Relaxed point defects in CsY2CuTe2Se2 (P3m1)

Each is one defect in a periodic cell, named by the atoms that it adds and removes. Nearby atoms may have rearranged, and its site needn't be the most stable one. Unless it was free, the lattice is the bulk crystal's, which may come from another functional.

One Te vacancy (Cs9Cu9Se18Te17Y18, net moment 1 μB), relaxed in r2SCAN+rVV10:
71
Lattice="-12.7435 0 0 6.3718 -11.0362 0 -19.1153 11.0362 15.4474" pbc="T T T"
Cs -6.372 -3.659 0.049
Cs -8.478 -0.01 0.049
Cs -4.265 -0.01 0.049
Cs -6.372 -10.975 0.056
Cs -8.443 -7.388 0.056
Cs -4.301 -7.388 0.056
Cs 0 -7.383 0.061
Cs -10.597 -3.666 0.061
Cs -2.146 -3.666 0.061
Te -2.198 -8.581 2.845
Te 2.198 -8.581 2.845
Te -8.461 -4.971 2.845
Te -4.282 -4.971 2.845
Te 0 -4.905 2.816
Te -10.659 -1.164 2.845
Te -6.372 -1.226 2.845
Te -2.084 -1.164 2.845
Y 0 -7.363 4.671
Y -10.615 -3.676 4.671
Y -6.372 -3.672 4.72
Y -2.129 -3.676 4.671
Y -8.49 -0.003 4.72
Y -4.253 -0.003 4.72
Y -8.553 -7.324 4.815
Y -4.19 -7.324 4.815
Y -12.744 -0.066 4.815
Se -6.372 -6.142 6.146
Se -8.511 -2.462 6.131
Se -4.232 -2.462 6.131
Se -14.858 1.231 6.146
Se -10.629 1.231 6.146
Se -6.372 1.244 6.131
Se -10.657 -6.11 6.154
Se -2.087 -6.11 6.154
Se -12.744 -2.496 6.154
Cu -16.993 -2.451 8.536
Cu -8.494 -2.451 8.536
Cu -19.115 1.224 8.536
Cu -12.744 -2.461 8.563
Cu -14.863 1.229 8.557
Cu -10.624 1.229 8.557
Cu -21.232 4.909 8.563
Cu -16.999 4.909 8.563
Cu -12.744 4.899 8.557
Se -19.115 -1.226 9.176
Se -14.865 -1.228 9.192
Se -10.622 -1.228 9.192
Se -21.239 2.455 9.192
Se -16.992 2.455 9.192
Se -12.744 2.452 9.199
Se -23.36 6.13 9.192
Se -19.115 6.131 9.208
Se -14.87 6.13 9.192
Y -21.237 -0.001 10.808
Y -16.993 -0.001 10.808
Y -12.744 -0.002 10.821
Y -23.361 3.68 10.821
Y -19.115 3.678 10.831
Y -14.869 3.68 10.821
Y -25.487 7.36 10.808
Y -21.239 7.358 10.831
Y -16.991 7.358 10.831
Te -23.359 1.224 12.631
Te -19.115 1.22 12.622
Te -14.871 1.224 12.631
Te -25.487 4.91 12.631
Te -21.247 4.901 12.649
Te -16.984 4.901 12.649
Te -27.605 8.587 12.622
Te -23.369 8.587 12.622
Te -19.115 8.592 12.649
